Relaxed structures from a DFT study of Au on Si's site in SiC (P63mc)

They can include metastable forms and reference structures, such as a clean host or a free molecule. Learned potentials proposed many of the starting structures, and made any amorphous part.

A periodic cell (AuC200Si199, charge -1, net moment 2 μB), relaxed in HSE06:
400
Lattice="15.3638 0 0 -7.6819 13.3055 0 0 0 20.1123" pbc="T T T"
Si 6.145 0 -0.002
Si 9.218 0 -0.002
Si 7.682 2.663 -0.001
Si 6.146 5.323 0
Si 9.217 5.323 0
Si -4.61 7.984 0
Si 4.61 7.984 0
Si 7.682 7.984 0
Si -6.146 10.644 0
Si -3.074 10.644 -0.001
Si 0 10.645 -0.002
Si 3.073 10.644 -0.001
Si 6.146 10.644 0
C 6.146 0 1.882
C 9.218 0 1.882
C 1.539 2.66 1.876
C 4.614 2.664 1.874
C 7.682 2.662 1.883
C 10.749 2.664 1.874
C 13.825 2.66 1.876
C 0 5.326 1.876
C 3.075 5.324 1.879
C 6.146 5.323 1.885
C 9.218 5.323 1.885
C 12.288 5.324 1.879
C -4.61 7.984 1.885
C -1.541 7.987 1.874
C 1.541 7.987 1.874
C 4.61 7.984 1.885
C 7.682 7.984 1.886
C -6.146 10.644 1.885
C -3.074 10.644 1.883
C 0 10.645 1.882
C 3.073 10.644 1.883
C 6.145 10.644 1.885
C -4.608 13.3 1.874
C 4.608 13.3 1.874
C 7.682 13.303 1.879
Si 0 1.772 2.507
Si 3.082 1.769 2.497
Si 6.146 1.775 2.512
Si 9.218 1.775 2.512
Si 12.282 1.769 2.497
Si -1.538 4.437 2.507
Si 1.538 4.437 2.507
Si 4.608 4.435 2.513
Si 7.682 4.435 2.515
Si 10.755 4.435 2.513
Si -3.072 7.096 2.513
Si 0 7.107 2.497
Si 3.072 7.096 2.513
Si 6.145 7.097 2.516
Si 9.218 7.097 2.516
Si -4.609 9.758 2.515
Si -1.537 9.758 2.512
Si 1.537 9.758 2.512
Si 4.609 9.758 2.515
Si 7.682 9.758 2.516
Si -6.146 12.42 2.513
Si -3.073 12.418 2.512
Si 0 12.419 2.513
Si 3.072 12.418 2.512
Si 6.145 12.42 2.513
C 0 1.771 4.389
C 3.092 1.763 4.368
C 6.148 1.774 4.402
C 9.215 1.774 4.402
C 12.272 1.763 4.368
C -1.54 4.437 4.389
C 1.539 4.437 4.389
C 4.609 4.435 4.404
C 7.682 4.436 4.406
C 10.755 4.435 4.404
C -3.072 7.097 4.404
C 0 7.119 4.368
C 3.072 7.097 4.404
C 6.145 7.096 4.407
C 9.218 7.097 4.407
C -4.609 9.758 4.406
C -1.538 9.761 4.402
C 1.537 9.761 4.402
C 4.609 9.758 4.406
C 7.682 9.758 4.407
C -6.145 12.419 4.404
C -3.071 12.416 4.402
C 0 12.419 4.403
C 3.07 12.416 4.402
C 6.145 12.419 4.404
Si 0 0.006 5.028
Si 3.076 0.003 5.023
Si 6.145 0 5.025
Si 9.218 0 5.025
Si 12.288 0.003 5.023
Si 1.547 2.655 4.994
Si 4.608 2.658 5.023
Si 7.682 2.66 5.027
Si 10.755 2.658 5.023
Si 13.816 2.655 4.994
Si -3.068 5.32 5.028
Si 0 5.335 4.994
Si 3.067 5.32 5.028
Si 6.144 5.321 5.029
Si 9.22 5.321 5.029
Si -4.607 7.983 5.029
Si -1.533 7.985 5.023
Si 1.532 7.985 5.023
Si 4.607 7.983 5.029
Si 7.682 7.984 5.029
Si -6.145 10.647 5.029
Si -3.072 10.645 5.027
Si 0 10.645 5.025
Si 3.072 10.645 5.027
Si 6.145 10.647 5.029
C 1.718 2.556 6.807
C 13.646 2.557 6.807
C 0 5.532 6.806
C 0 -0.001 6.914
C 6.148 -0.001 6.912
C 9.216 -0.001 6.912
C 4.634 2.659 6.911
C 7.682 2.661 6.913
C 10.73 2.659 6.911
C -3.074 5.323 6.914
C 3.074 5.323 6.914
C 6.147 5.324 6.915
C 9.217 5.324 6.915
C -4.611 7.984 6.915
C -1.547 8.006 6.911
C 1.547 8.006 6.911
C 4.611 7.984 6.915
C 7.682 7.984 6.914
C -6.146 10.643 6.915
C -3.072 10.645 6.913
C 0 10.648 6.912
C 3.072 10.645 6.913
C 6.146 10.643 6.915
C -4.595 13.285 6.911
C 4.595 13.286 6.911
Si 1.546 0.877 7.544
Si 4.611 0.886 7.541
Si 7.682 0.887 7.54
Si 10.753 0.886 7.541
Si 13.817 0.877 7.544
Si 3.086 3.545 7.544
Si 6.152 3.548 7.543
Si 9.212 3.548 7.543
Si 12.277 3.545 7.544
Si -1.54 6.224 7.543
Si 1.54 6.224 7.543
Si 4.606 6.208 7.543
Si 7.682 6.21 7.543
Si 10.757 6.208 7.543
Si -3.076 8.877 7.543
Si 0 8.873 7.541
Si 3.076 8.877 7.543
Si 6.146 8.87 7.543
Si 9.218 8.87 7.543
Si -4.606 11.526 7.543
Si -1.536 11.532 7.54
Si 1.536 11.532 7.541
Si 4.605 11.526 7.543
Si 7.682 11.535 7.543
Au 0 3.548 7.593
C 1.539 0.892 9.439
C 4.61 0.887 9.435
C 7.682 0.887 9.434
C 10.754 0.887 9.435
C 13.825 0.892 9.439
C 3.07 3.544 9.439
C 6.146 3.548 9.436
C 9.217 3.548 9.436
C 12.294 3.544 9.439
C -1.531 6.209 9.439
C 1.531 6.209 9.439
C 4.607 6.208 9.436
C 7.682 6.209 9.435
C 10.756 6.208 9.436
C -3.073 8.871 9.436
C 0 8.872 9.435
C 3.073 8.871 9.436
C 6.145 8.871 9.435
C 9.218 8.871 9.435
C -4.609 11.531 9.436
C -1.536 11.532 9.434
C 1.536 11.532 9.434
C 4.608 11.531 9.436
C 7.682 11.534 9.436
C 0 3.548 9.717
Si 0 0.01 10.054
Si 3.07 0.004 10.056
Si 6.144 0.001 10.054
Si 9.219 0.001 10.054
Si 12.293 0.004 10.056
Si -1.531 2.665 10.103
Si 1.531 2.665 10.103
Si 4.604 2.662 10.056
Si 7.682 2.662 10.055
Si 10.759 2.662 10.056
Si -3.064 5.318 10.054
Si 0 5.316 10.103
Si 3.064 5.318 10.054
Si 6.143 5.322 10.055
Si 9.22 5.322 10.055
Si -4.608 7.982 10.055
Si -1.535 7.98 10.056
Si 1.534 7.98 10.056
Si 4.608 7.982 10.055
Si 7.682 7.984 10.055
Si -6.146 10.647 10.055
Si -3.073 10.645 10.055
Si 0 10.644 10.054
Si 3.073 10.645 10.055
Si 6.146 10.647 10.055
C 0 0.002 11.946
C 3.076 -0.001 11.947
C 6.146 0 11.943
C 9.217 0 11.943
C 12.287 -0.001 11.947
C 4.612 2.659 11.947
C 7.682 2.661 11.943
C 10.751 2.659 11.947
C -3.072 5.322 11.946
C 3.071 5.322 11.946
C 6.145 5.322 11.943
C 9.219 5.322 11.943
C -4.609 7.983 11.943
C -1.536 7.987 11.947
C 1.536 7.987 11.947
C 4.608 7.983 11.943
C 7.682 7.984 11.942
C -6.146 10.645 11.943
C -3.073 10.645 11.943
C 0 10.645 11.943
C 3.072 10.645 11.943
C 6.145 10.645 11.943
C 1.561 2.647 11.992
C 13.803 2.647 11.992
C 0 5.351 11.992
Si 0 1.777 12.583
Si 3.082 1.769 12.593
Si 6.146 1.775 12.57
Si 9.217 1.775 12.57
Si 12.281 1.769 12.593
Si -1.535 4.434 12.583
Si 1.534 4.434 12.583
Si 4.607 4.434 12.571
Si 7.682 4.435 12.569
Si 10.757 4.434 12.571
Si -3.071 7.095 12.571
Si 0 7.108 12.593
Si 3.07 7.095 12.571
Si 6.145 7.096 12.569
Si 9.219 7.096 12.569
Si -4.609 9.758 12.569
Si -1.537 9.758 12.57
Si 1.537 9.758 12.57
Si 4.609 9.758 12.569
Si 7.682 9.758 12.569
Si -6.146 12.421 12.571
Si -3.073 12.418 12.57
Si 0 12.419 12.569
Si 3.072 12.418 12.57
Si 6.145 12.421 12.571
C 0 1.772 14.476
C 3.082 1.769 14.481
C 6.147 1.774 14.464
C 9.216 1.774 14.464
C 12.282 1.769 14.481
C -1.538 4.437 14.476
C 1.538 4.437 14.476
C 4.609 4.435 14.465
C 7.682 4.435 14.462
C 10.754 4.435 14.465
C -3.072 7.097 14.465
C 0 7.107 14.481
C 3.072 7.097 14.465
C 6.145 7.097 14.462
C 9.218 7.097 14.462
C -4.609 9.758 14.462
C -1.537 9.759 14.464
C 1.536 9.759 14.464
C 4.609 9.758 14.462
C 7.682 9.758 14.462
C -6.145 12.419 14.465
C -3.072 12.418 14.464
C 0 12.419 14.462
C 3.071 12.418 14.464
C 6.144 12.419 14.465
Si 0 0 15.086
Si 6.146 0 15.083
Si 9.218 0 15.083
Si 1.539 2.66 15.088
Si 4.612 2.661 15.089
Si 7.682 2.661 15.083
Si 10.751 2.661 15.089
Si 13.824 2.66 15.088
Si -3.073 5.323 15.086
Si 0 5.326 15.088
Si 3.073 5.323 15.086
Si 6.145 5.322 15.082
Si 9.218 5.322 15.082
Si -4.609 7.984 15.082
Si -1.538 7.987 15.089
Si 1.537 7.987 15.089
Si 4.609 7.984 15.082
Si 7.682 7.984 15.082
Si -6.146 10.645 15.082
Si -3.073 10.645 15.083
Si 0 10.645 15.083
Si 3.072 10.645 15.083
Si 6.145 10.645 15.082
Si -4.607 13.303 15.089
Si 4.606 13.303 15.089
C 6.146 0 16.969
C 9.218 0 16.969
C 1.537 2.661 16.974
C 4.612 2.662 16.973
C 7.682 2.662 16.969
C 10.752 2.662 16.973
C 13.826 2.661 16.974
C -3.075 5.324 16.972
C 0 5.324 16.974
C 3.075 5.324 16.972
C 6.146 5.323 16.969
C 9.217 5.323 16.969
C -4.611 7.984 16.969
C -1.539 7.986 16.973
C 1.538 7.986 16.973
C 4.61 7.984 16.969
C 7.682 7.984 16.969
C -6.146 10.644 16.969
C -3.073 10.645 16.969
C 0 10.645 16.969
C 3.073 10.645 16.969
C 6.146 10.644 16.969
C -7.682 13.304 16.972
C -4.609 13.303 16.973
C 4.608 13.303 16.973
Si 1.536 0.886 17.599
Si 4.609 0.887 17.598
Si 7.682 0.888 17.598
Si 10.754 0.887 17.598
Si 13.827 0.886 17.599
Si 0 3.548 17.598
Si 3.073 3.549 17.599
Si 6.147 3.55 17.598
Si 9.216 3.55 17.598
Si 12.29 3.549 17.599
Si -1.537 6.21 17.599
Si 1.537 6.21 17.599
Si 4.61 6.21 17.598
Si 7.682 6.21 17.598
Si 10.753 6.21 17.598
Si -3.075 8.871 17.598
Si 0 8.871 17.598
Si 3.075 8.871 17.598
Si 6.146 8.87 17.598
Si 9.218 8.87 17.598
Si -4.61 11.53 17.598
Si -1.537 11.532 17.598
Si 1.536 11.532 17.598
Si 4.609 11.53 17.598
Si 7.682 11.53 17.598
C 1.536 0.886 19.488
C 4.61 0.887 19.488
C 7.682 0.888 19.489
C 10.754 0.887 19.488
C 13.827 0.886 19.488
C 0 3.548 19.487
C 3.074 3.549 19.488
C 12.29 3.549 19.488
C 6.148 3.551 19.488
C 9.216 3.551 19.488
C -1.538 6.21 19.488
C 1.537 6.21 19.488
C 4.611 6.211 19.489
C 7.682 6.21 19.49
C 10.753 6.211 19.489
C -3.076 8.872 19.488
C 0 8.871 19.488
C 3.075 8.872 19.488
C 6.146 8.87 19.49
C 9.217 8.87 19.49
C -4.61 11.529 19.488
C -1.537 11.532 19.489
C 1.537 11.532 19.489
C 4.61 11.529 19.488
C 7.682 11.53 19.489
Si 0 -0.001 20.109
Si -1.537 2.661 20.108
Si 1.536 2.661 20.108
Si 4.611 2.663 20.107
Si 10.752 2.663 20.107
Si -3.074 5.323 20.109
Si 0 5.323 20.108
Si 3.074 5.323 20.109
Si -1.539 7.985 20.107
Si 1.539 7.985 20.107
Si -4.61 13.303 20.107
Si 4.609 13.303 20.107

A periodic cell (AuC200Si199, charge +1, net moment 2 μB), relaxed in DD-r2SCAN (15.1% exact exchange):
400
Lattice="15.3472 0 0 -7.6736 13.291 0 0 0 20.0951" pbc="T T T"
Si 7.673 7.975 -0.002
C 0 -0.001 1.88
C 6.139 -0.001 1.88
C 9.207 -0.001 1.88
C 1.537 2.656 1.878
C 4.609 2.659 1.875
C 7.673 2.659 1.88
C 10.738 2.659 1.875
C 13.809 2.656 1.878
C 0 5.317 1.878
C 3.073 5.318 1.879
C 6.14 5.317 1.883
C 9.207 5.317 1.883
C 12.274 5.317 1.879
C -4.605 7.975 1.883
C -1.538 7.976 1.878
C 1.537 7.976 1.878
C 4.605 7.975 1.883
C 7.673 7.975 1.884
C -6.139 10.633 1.883
C -3.07 10.632 1.881
C 0 10.632 1.881
C 3.069 10.632 1.881
C 6.139 10.633 1.883
C -4.603 13.286 1.876
C 4.602 13.286 1.876
Si 0 1.77 2.499
Si 3.08 1.767 2.49
Si 6.141 1.771 2.505
Si 9.205 1.771 2.505
Si 12.267 1.767 2.49
Si -1.541 4.431 2.494
Si 1.54 4.431 2.493
Si 4.607 4.43 2.506
Si 7.673 4.43 2.509
Si 10.74 4.43 2.506
Si -3.072 7.089 2.506
Si 0 7.095 2.49
Si 3.071 7.089 2.506
Si 6.14 7.089 2.51
Si 9.207 7.089 2.51
Si -4.605 9.747 2.509
Si -1.535 9.748 2.506
Si 1.535 9.748 2.506
Si 4.604 9.747 2.509
Si 7.673 9.747 2.51
Si -6.139 12.405 2.507
Si -3.068 12.403 2.505
Si 0 12.404 2.507
Si 3.067 12.403 2.505
Si 6.138 12.405 2.507
C 0 1.774 4.396
C 3.091 1.761 4.374
C 6.143 1.769 4.397
C 9.203 1.769 4.396
C 12.256 1.761 4.373
C -1.542 4.431 4.389
C 1.542 4.432 4.388
C 4.606 4.429 4.4
C 7.673 4.43 4.401
C 10.741 4.429 4.4
C -3.071 7.088 4.401
C 0 7.105 4.382
C 3.071 7.089 4.4
C 6.139 7.089 4.402
C 9.207 7.089 4.402
C -4.605 9.748 4.401
C -1.535 9.747 4.398
C 1.534 9.747 4.398
C 4.604 9.748 4.401
C 7.673 9.748 4.402
C -6.139 12.407 4.401
C -3.066 12.401 4.397
C 0 12.402 4.399
C 3.065 12.401 4.397
C 6.138 12.407 4.401
Si 0 0.001 5.018
Si 1.556 2.651 4.967
Si 4.615 2.656 5.015
Si 7.673 2.657 5.019
Si 10.732 2.656 5.015
Si 13.79 2.65 4.968
Si 0 5.321 4.954
Si 3.076 5.318 5.017
Si 6.141 5.318 5.021
Si 9.205 5.318 5.021
Si 12.271 5.318 5.017
Si -1.54 7.978 5.013
Si 1.539 7.978 5.013
Si 4.607 7.977 5.021
Si 7.673 7.976 5.022
Si 10.74 7.976 5.021
Si -6.14 10.634 5.021
Si -3.07 10.632 5.018
Si 0 10.632 5.02
Si 3.069 10.632 5.018
Si 6.139 10.634 5.021
Si -4.598 13.287 5.011
Si -1.533 13.289 5.019
Si 1.532 13.289 5.019
Si 4.598 13.287 5.011
C 1.74 2.578 6.817
C 13.606 2.575 6.818
C 0.001 5.5 6.821
C -0.001 0.007 6.909
C 4.64 2.654 6.903
C 7.673 2.656 6.904
C 10.706 2.654 6.903
C 3.082 5.318 6.907
C 6.143 5.319 6.908
C 9.204 5.319 6.908
C 12.265 5.318 6.907
C -1.537 7.988 6.901
C 1.537 7.989 6.901
C 4.608 7.978 6.907
C 7.673 7.978 6.907
C 10.739 7.978 6.907
C -6.14 10.636 6.907
C -3.066 10.633 6.904
C 0 10.631 6.905
C 3.066 10.633 6.904
C 6.139 10.636 6.907
C -4.585 13.281 6.9
C -1.531 13.287 6.905
C 1.53 13.287 6.905
C 4.584 13.28 6.9
Si 1.55 0.852 7.549
Si 4.618 0.885 7.538
Si 7.673 0.885 7.536
Si 10.729 0.884 7.538
Si 13.796 0.852 7.548
Au 0 3.527 7.512
Si 6.156 3.548 7.539
Si 9.191 3.548 7.539
Si 3.13 3.554 7.548
Si 12.217 3.553 7.548
Si 4.618 6.21 7.539
Si 7.673 6.208 7.538
Si 10.729 6.209 7.539
Si -3.081 8.866 7.541
Si 0 8.866 7.541
Si 3.081 8.866 7.541
Si 6.142 8.864 7.538
Si 9.205 8.863 7.538
Si -4.603 11.509 7.54
Si -1.533 11.519 7.537
Si 1.532 11.519 7.537
Si 4.602 11.509 7.54
Si 7.673 11.517 7.539
Si -1.578 6.221 7.555
Si 1.578 6.222 7.554
C 1.538 0.888 9.431
C 4.607 0.886 9.427
C 7.673 0.886 9.426
C 10.74 0.886 9.427
C 13.808 0.888 9.431
C 3.079 3.545 9.431
C 6.142 3.546 9.428
C 9.204 3.546 9.428
C 12.268 3.544 9.431
C -1.536 6.203 9.432
C 1.536 6.203 9.432
C 4.606 6.204 9.428
C 7.673 6.205 9.427
C 10.741 6.204 9.428
C -3.071 8.861 9.427
C 0 8.86 9.428
C 3.071 8.861 9.428
C 6.139 8.863 9.427
C 9.207 8.863 9.427
C -4.604 11.519 9.427
C -1.535 11.518 9.426
C 1.534 11.518 9.426
C 4.603 11.519 9.427
C 7.673 11.523 9.428
C -0.001 3.544 9.651
Si 0 0.001 10.056
Si 6.141 -0.001 10.05
Si 9.205 -0.001 10.05
Si 1.568 2.647 10.085
Si 13.779 2.647 10.085
Si 4.614 2.656 10.055
Si 7.673 2.658 10.052
Si 10.732 2.656 10.055
Si 0 5.348 10.09
Si 3.076 5.317 10.058
Si 6.142 5.318 10.052
Si 9.205 5.318 10.052
Si 12.27 5.317 10.058
Si -1.537 7.982 10.055
Si 1.536 7.982 10.055
Si 4.607 7.977 10.052
Si 7.673 7.977 10.05
Si 10.74 7.977 10.052
Si -6.139 10.634 10.051
Si -3.069 10.634 10.051
Si 0 10.635 10.051
Si 3.068 10.634 10.051
Si 6.139 10.634 10.051
Si -4.597 13.288 10.053
Si 4.596 13.288 10.053
C 0 0.002 11.935
C 3.071 0 11.934
C 6.139 0 11.933
C 9.207 0 11.933
C 12.275 0 11.934
C 4.607 2.658 11.936
C 7.673 2.658 11.933
C 10.739 2.658 11.936
C -3.071 5.317 11.936
C 3.07 5.317 11.936
C 6.139 5.317 11.933
C 9.207 5.317 11.933
C -4.605 7.976 11.933
C -1.536 7.977 11.935
C 1.535 7.977 11.935
C 4.604 7.976 11.933
C 7.673 7.976 11.932
C -6.139 10.634 11.932
C -3.07 10.633 11.932
C 0 10.633 11.932
C 3.069 10.633 11.932
C 6.139 10.634 11.932
C 1.546 2.654 11.96
C 13.8 2.654 11.96
C 0 5.33 11.962
Si 0 1.77 12.573
Si 3.08 1.767 12.577
Si 6.141 1.771 12.564
Si 9.205 1.771 12.564
Si 12.266 1.767 12.577
Si -1.539 4.433 12.575
Si 1.539 4.433 12.575
Si 4.607 4.431 12.565
Si 7.673 4.431 12.563
Si 10.74 4.43 12.565
Si -3.071 7.091 12.565
Si 0 7.101 12.578
Si 3.071 7.091 12.565
Si 6.139 7.09 12.563
Si 9.207 7.09 12.563
Si -4.605 9.748 12.563
Si -1.536 9.75 12.564
Si 1.535 9.75 12.564
Si 4.604 9.748 12.563
Si 7.673 9.748 12.562
Si -6.138 12.405 12.564
Si -3.068 12.404 12.563
Si 0 12.405 12.563
Si 3.067 12.404 12.564
Si 6.137 12.405 12.564
C 0 1.772 14.457
C 3.073 1.77 14.46
C 6.139 1.772 14.452
C 9.207 1.772 14.452
C 12.273 1.77 14.46
C -1.536 4.432 14.458
C 1.535 4.432 14.458
C 4.604 4.43 14.453
C 7.673 4.431 14.451
C 10.742 4.43 14.453
C -3.07 7.09 14.452
C 0 7.094 14.46
C 3.069 7.09 14.452
C 6.139 7.089 14.451
C 9.208 7.089 14.451
C -4.605 9.748 14.451
C -1.535 9.748 14.451
C 1.535 9.748 14.451
C 4.604 9.748 14.451
C 7.673 9.748 14.45
C -6.139 12.406 14.452
C -3.069 12.405 14.451
C 0 12.405 14.451
C 3.068 12.405 14.451
C 6.138 12.406 14.452
Si 0 -0.001 15.074
Si 6.139 0 15.072
Si 9.207 0 15.073
Si 1.536 2.658 15.076
Si 4.607 2.659 15.076
Si 7.673 2.658 15.073
Si 10.74 2.658 15.076
Si 13.81 2.658 15.076
Si -3.072 5.318 15.075
Si 0 5.319 15.077
Si 3.071 5.318 15.075
Si 6.139 5.317 15.072
Si 9.207 5.317 15.072
Si -4.606 7.976 15.072
Si -1.537 7.977 15.076
Si 1.536 7.977 15.076
Si 4.605 7.976 15.072
Si 7.673 7.975 15.072
Si -6.139 10.633 15.072
Si -3.07 10.633 15.072
Si 0 10.634 15.072
Si 3.069 10.633 15.072
Si 6.139 10.633 15.072
Si -4.603 13.289 15.075
Si 4.602 13.289 15.075
C 0 -0.001 16.956
C 3.069 -0.001 16.957
C 6.139 0 16.955
C 9.208 0 16.955
C 12.277 -0.001 16.957
C -1.536 2.658 16.957
C 1.535 2.658 16.957
C 4.605 2.659 16.957
C 7.673 2.659 16.955
C 10.741 2.659 16.957
C -3.071 5.317 16.957
C 0 5.317 16.958
C 3.07 5.317 16.957
C 6.139 5.317 16.955
C 9.207 5.317 16.955
C -4.605 7.975 16.955
C -1.536 7.976 16.957
C 1.535 7.976 16.957
C 4.605 7.975 16.955
C 7.673 7.975 16.955
C -6.139 10.633 16.955
C -3.07 10.633 16.955
C 0 10.633 16.955
C 3.069 10.633 16.955
C 6.139 10.633 16.955
Si 1.535 0.885 17.583
Si 4.605 0.886 17.582
Si 7.673 0.886 17.582
Si 10.742 0.886 17.582
Si 13.812 0.885 17.583
Si 0 3.544 17.582
Si 3.07 3.545 17.583
Si 6.14 3.546 17.583
Si 9.207 3.546 17.583
Si 12.276 3.545 17.583
Si -1.536 6.203 17.583
Si 1.535 6.203 17.583
Si 4.605 6.204 17.583
Si 7.673 6.204 17.583
Si 10.741 6.204 17.583
Si -3.071 8.861 17.583
Si 0 8.861 17.583
Si 3.071 8.861 17.583
Si 6.139 8.861 17.583
Si 9.207 8.861 17.583
Si -4.605 11.518 17.583
Si -1.535 11.519 17.582
Si 1.534 11.519 17.582
Si 4.604 11.518 17.583
Si 7.673 11.518 17.583
C 1.535 0.885 19.472
C 4.604 0.886 19.472
C 7.673 0.886 19.472
C 10.742 0.886 19.472
C 13.812 0.885 19.472
C 0 3.544 19.472
C 3.07 3.545 19.472
C 6.14 3.546 19.471
C 9.206 3.546 19.471
C 12.276 3.545 19.472
C -1.536 6.202 19.472
C 1.535 6.202 19.472
C 4.605 6.203 19.473
C 7.673 6.204 19.473
C 10.741 6.203 19.473
C -3.071 8.861 19.472
C 0 8.86 19.472
C 3.071 8.861 19.472
C 6.139 8.861 19.473
C 9.207 8.861 19.473
C -4.605 11.517 19.471
C -1.535 11.518 19.472
C 1.535 11.518 19.472
C 4.604 11.517 19.471
C 7.673 11.518 19.473
Si 6.139 0 20.09
Si 9.207 0 20.09
Si 1.535 2.657 20.087
Si 4.607 2.659 20.087
Si 7.673 2.659 20.091
Si 10.74 2.659 20.087
Si 13.811 2.657 20.087
Si 0 5.316 20.086
Si 3.072 5.317 20.088
Si 6.14 5.317 20.092
Si 9.207 5.317 20.092
Si 12.275 5.317 20.088
Si -4.606 7.975 20.092
Si -1.537 7.975 20.088
Si 1.536 7.975 20.088
Si 4.605 7.975 20.092
Si -6.139 10.632 20.092
Si -3.07 10.632 20.091
Si 0 10.633 20.091
Si 3.069 10.632 20.091
Si 6.139 10.632 20.092
Si -7.674 13.29 20.09
Si -4.604 13.288 20.087
Si 4.603 13.288 20.087
